Relaxed crystal structures

CsB6 (Pm-3m), relaxed in r2SCAN:
{"group": "Pm-3m", "cell": {"a": 4.346}, "sites": [["Cs", "1a", 0, 0, 0], ["B", "6f", 0.2025, 0.5, 0.5]]}
